Relaxed crystal structures

Cd2BeO3 (P63/mcm), relaxed in r2SCAN:
{"group": "P6_3/mcm", "cell": {"a": 5.201, "c": 5.941}, "sites": [["Cd", "4d", "1/3", "2/3", 0], ["Be", "2a", 0, 0, 0.25], ["O", "6g", 0.3016, 0, 0.25]]}

Cd2BeO3 (P-421m), relaxed in r2SCAN:
{"group": "P-42_1m", "cell": {"a": 4.708, "c": 36.209}, "sites": [["O", "4e", 0.3129, 0.8129, 0.0177], ["Be", "4e", 0.1727, 0.6727, -0.0187], ["Be", "4e", 0.1718, 0.6718, 0.0547], ["O", "4e", 0.3146, 0.8146, -0.0561], ["O", "4e", 0.3199, 0.8199, 0.0885], ["Be", "4e", 0.166, 0.666, -0.0913], ["Cd", "4e", 0.2316, 0.7316, 0.145], ["O", "4e", 0.2452, 0.7452, -0.1393], ["O", "4e", 0.2475, 0.7475, 0.2084], ["Cd", "4e", 0.2459, 0.7459, -0.207], ["Cd", "4e", 0.249, 0.749, 0.2729], ["O", "4e", 0.2491, 0.7491, -0.2723], ["O", "4e", 0.2497, 0.7497, 0.3376], ["Cd", "4e", 0.2497, 0.7497, -0.3375], ["Cd", "4e", 0.2499, 0.7499, 0.4026], ["O", "4e", 0.2499, 0.7499, -0.4025], ["O", "4e", 0.25, 0.75, 0.4675], ["Cd", "4e", 0.25, 0.75, -0.4675]]}

Cd2BeO3 (Pca21), relaxed in r2SCAN:
{"group": "Pca2_1", "cell": {"a": 4.75, "b": 36.407, "c": 4.597}, "sites": [["Be", "4a", 0.0827, 0.0186, -0.0127], ["O", "4a", 0.0862, 0.0175, 0.3647], ["Be", "4a", 0.5825, 0.0546, -0.0125], ["O", "4a", 0.5906, 0.0561, 0.3626], ["Be", "4a", 0.0918, 0.0906, 0], ["O", "4a", 0.1007, 0.0876, 0.3527], ["Cd", "4a", 0.5173, 0.1434, 0.9629], ["O", "4a", 0.5006, 0.1388, 0.451], ["Cd", "4a", 0.0033, 0.2063, 0.9571], ["O", "4a", -0.0016, 0.2073, 0.4563], ["Cd", "4a", 0.5007, 0.2722, 0.9567], ["O", "4a", 0.4994, 0.2717, 0.4566], ["Cd", "4a", 0.0002, 0.3371, 0.9567], ["O", "4a", -0.0002, 0.3371, 0.4567], ["Cd", "4a", 0.5001, 0.4023, 0.9568], ["O", "4a", 0.4999, 0.4022, 0.4568], ["Cd", "4a", 0, 0.4674, 0.9568], ["O", "4a", 0, 0.4674, 0.4568]]}

Cd2BeO3 (P21), relaxed in r2SCAN:
{"group": "P2_1", "cell": {"a": 4.728, "b": 4.588, "c": 37.025, "beta": 90.28}, "sites": [["Be", "2a", 0.8326, -0.0018, -0.0001], ["O", "2a", 0.8361, 0.3752, -0.0018], ["Be", "2a", 0.3366, -0.0014, 0.0365], ["Be", "2a", 0.6707, 0.5, 0.0348], ["O", "2a", 0.343, 0.3746, 0.0365], ["O", "2a", 0.6656, 0.8743, 0.0363], ["Be", "2a", 0.8374, 0.0123, 0.072], ["Be", "2a", 0.1674, 0.4998, 0.0725], ["O", "2a", 0.8546, 0.368, 0.0666], ["O", "2a", 0.1672, 0.8736, 0.0741], ["Be", "2a", 0.3432, 0.0402, 0.1046], ["Cd", "2a", 0.7278, 0.4847, 0.1203], ["O", "2a", 0.2617, 0.3645, 0.1122], ["O", "2a", 0.6609, 0.9573, 0.1105], ["O", "2a", 0.2356, 0.9406, 0.1788], ["O", "2a", 0.7405, 0.4512, 0.1797], ["Cd", "2a", 0.2374, 0.4432, 0.1774], ["Cd", "2a", 0.738, 0.9539, 0.1788], ["Cd", "2a", 0.2399, 0.9454, 0.2422], ["Cd", "2a", 0.7405, 0.4485, 0.2438], ["O", "2a", 0.2408, 0.4452, 0.2426], ["O", "2a", 0.7397, 0.9485, 0.2428], ["Cd", "2a", 0.2428, 0.4464, 0.307], ["Cd", "2a", 0.7426, 0.9473, 0.3072], ["O", "2a", 0.2425, 0.9464, 0.307], ["O", "2a", 0.7428, 0.4473, 0.3074], ["Cd", "2a", 0.2451, 0.9468, 0.3713], ["Cd", "2a", 0.7452, 0.447, 0.3716], ["O", "2a", 0.2451, 0.4468, 0.3714], ["O", "2a", 0.7451, 0.947, 0.3714], ["Cd", "2a", 0.2476, 0.4469, 0.4357], ["Cd", "2a", 0.7476, 0.9469, 0.4357], ["O", "2a", 0.2475, 0.9469, 0.4357], ["O", "2a", 0.7476, 0.4469, 0.4358], ["Cd", "2a", 0.25, 0.9469, 0.5], ["O", "2a", 0.25, 0.4469, 0.5]]}

Cd2BeO3 (C2/c), relaxed in r2SCAN:
{"group": "C2/c", "cell": {"a": 10.192, "b": 5.789, "c": 6.241, "beta": 124.55}, "sites": [["Cd", "8f", 0.17, 0.4051, 0.734], ["Be", "4e", 0, 0.0873, 0.25], ["O", "4e", 0, 0.3611, 0.25], ["O", "8f", 0.1515, -0.0451, 0.3195]]}

Cd2BeO3 (P63mc), relaxed in r2SCAN:
{"group": "P6_3mc", "cell": {"a": 10.366, "c": 4.635}, "sites": [["Be", "6c", 0.087, 0.913, 0], ["O", "6c", 0.918, 0.082, 0.8571], ["O", "6c", 0.1862, 0.8138, 0.9434], ["Cd", "6c", 0.8019, 0.1981, 0.957], ["Cd", "6c", 0.4381, 0.5619, 0.953], ["O", "6c", 0.5606, 0.4394, 0.9509]]}

Cd2BeO3 (Pca21), relaxed in r2SCAN:
{"group": "Pca2_1", "cell": {"a": 4.936, "b": 11.615, "c": 4.669}, "sites": [["Be", "4a", 0.089, 0.053, 0], ["O", "4a", 0.1203, 0.033, 0.3465], ["Cd", "4a", 0.5259, 0.2048, 0.9741], ["O", "4a", 0.5014, 0.1979, 0.4616], ["Cd", "4a", 0.0085, 0.3993, 0.9694], ["O", "4a", -0.0028, 0.4019, 0.4683]]}

Cd2BeO3 (Pca21), relaxed in r2SCAN:
{"group": "Pca2_1", "cell": {"a": 4.781, "b": 24.111, "c": 4.614}, "sites": [["Be", "4a", 0.5823, 0.027, -0.0125], ["O", "4a", 0.5925, 0.0303, 0.3622], ["Be", "4a", 0.0913, 0.0815, 0.0003], ["O", "4a", 0.103, 0.0762, 0.3525], ["Cd", "4a", 0.5189, 0.16, 0.9656], ["O", "4a", 0.5008, 0.1536, 0.4529], ["Cd", "4a", 0.0039, 0.2545, 0.9596], ["O", "4a", -0.0018, 0.2562, 0.4587], ["Cd", "4a", 0.5009, 0.3535, 0.9592], ["O", "4a", 0.4992, 0.3529, 0.4592], ["Cd", "4a", 0.0003, 0.451, 0.9592], ["O", "4a", -0.0003, 0.4512, 0.4592]]}

Cd2BeO3 (P-421m), relaxed in r2SCAN:
{"group": "P-42_1m", "cell": {"a": 4.852, "c": 11.611}, "sites": [["O", "4e", 0.3275, 0.8275, 0.038], ["Be", "4e", 0.163, 0.663, -0.0549], ["Cd", "4e", 0.2235, 0.7235, 0.2111], ["O", "4e", 0.243, 0.743, -0.1988], ["O", "4e", 0.2447, 0.7447, 0.4043], ["Cd", "4e", 0.2402, 0.7402, -0.3993]]}

Cd2BeO3 (Pca21), relaxed in r2SCAN:
{"group": "Pca2_1", "cell": {"a": 4.94, "b": 23.209, "c": 4.67}, "sites": [["Cd", "4a", 0.0307, 0.0476, 0.9724], ["O", "4a", 0.0003, 0.0517, 0.4591], ["Be", "4a", 0.5901, 0.1238, -0.0005], ["O", "4a", 0.6193, 0.1336, 0.3466], ["O", "4a", 0.1198, 0.1668, 0.3465], ["Be", "4a", 0.0893, 0.1768, -0.0001], ["Cd", "4a", 0.5258, 0.2528, 0.974], ["O", "4a", 0.5017, 0.2493, 0.4614], ["Cd", "4a", 0.0071, 0.3502, 0.9691], ["O", "4a", -0.002, 0.3512, 0.4681], ["Cd", "4a", 0.5023, 0.4504, 0.9686], ["O", "4a", 0.4987, 0.45, 0.4685]]}

Cd2BeO3 (Pmc21), relaxed in r2SCAN:
{"group": "Pmc2_1", "cell": {"a": 23.097, "b": 4.95, "c": 4.675}, "sites": [["Cd", "2a", 0, 0.801, 0.9887], ["O", "2a", 0, 0.7456, 0.4636], ["Be", "4c", 0.0721, 0.3424, 0.0046], ["O", "4c", 0.0833, 0.3697, 0.3504], ["O", "4c", 0.1154, 0.8701, 0.3513], ["Be", "4c", 0.1263, 0.8392, 0.0045], ["Cd", "4c", 0.2017, 0.2769, 0.9801], ["O", "4c", 0.1987, 0.2509, 0.4675], ["Cd", "4c", 0.2998, 0.7575, 0.9755], ["O", "4c", 0.3006, 0.7479, 0.4744], ["Cd", "4c", 0.4002, 0.2522, 0.975], ["O", "4c", 0.4, 0.2488, 0.4749], ["Cd", "2b", 0.5, 0.7512, 0.975], ["O", "2b", 0.5, 0.7492, 0.475]]}

Cd2BeO3 (P21), relaxed in r2SCAN:
{"group": "P2_1", "cell": {"a": 7.67, "b": 4.668, "c": 11.59, "beta": 104.66}, "sites": [["Be", "2a", -0.1152, 0.4999, -0.0203], ["O", "2a", -0.0751, 0.841, 0.0193], ["Be", "2a", -0.2071, -0.0035, 0.0903], ["O", "2a", -0.2247, 0.3442, 0.0678], ["Be", "2a", -0.4221, 0.5, 0.0588], ["O", "2a", -0.4101, 0.8462, 0.0358], ["Cd", "2a", -0.464, 0.9812, 0.2119], ["O", "2a", -0.454, 0.4715, 0.2052], ["Cd", "2a", -0.7614, 0.4906, 0.1535], ["O", "2a", -0.7617, 0.9793, 0.1589], ["Cd", "2a", 0.1725, 0.9753, 0.3336], ["O", "2a", 0.1825, 0.4742, 0.3376], ["Cd", "2a", -0.1322, 0.471, 0.2647], ["O", "2a", -0.1452, 0.9596, 0.2473], ["Cd", "2a", -0.1625, 0.9716, 0.4643], ["O", "2a", -0.1548, 0.4711, 0.4674], ["Cd", "2a", -0.4821, 0.4738, 0.4039], ["O", "2a", -0.477, 0.9728, 0.4086]]}

Cd2BeO3 (Pca21), relaxed in r2SCAN:
{"group": "Pca2_1", "cell": {"a": 4.749, "b": 36.051, "c": 4.666}, "sites": [["Cd", "4a", 0, 0.0326, 0], ["Cd", "4a", 0.0002, 0.1632, 0], ["Cd", "4a", 0.0001, 0.9021, 0], ["Cd", "4a", 0.0008, 0.7717, 0], ["Cd", "4a", 0.0034, 0.2942, 0.0006], ["Cd", "4a", 0.0171, 0.6427, 0.0069], ["Be", "4a", 0.0855, 0.4825, 0.8849], ["Be", "4a", 0.0847, 0.5556, 0.0356], ["Be", "4a", 0.0898, 0.4098, 0.0407], ["O", "4a", 0.0001, 0.0979, 0], ["O", "4a", 0.0002, 0.8369, 0], ["O", "4a", 0, 0.9674, 0], ["O", "4a", 0.0006, 0.2286, -0.0001], ["O", "4a", 0.0015, 0.6386, 0.493], ["O", "4a", 0.0016, 0.7068, 0.9996], ["O", "4a", 0.0978, 0.4839, 0.5243], ["O", "4a", 0.1012, 0.5575, 0.3979], ["O", "4a", 0.1066, 0.4133, 0.3876]]}
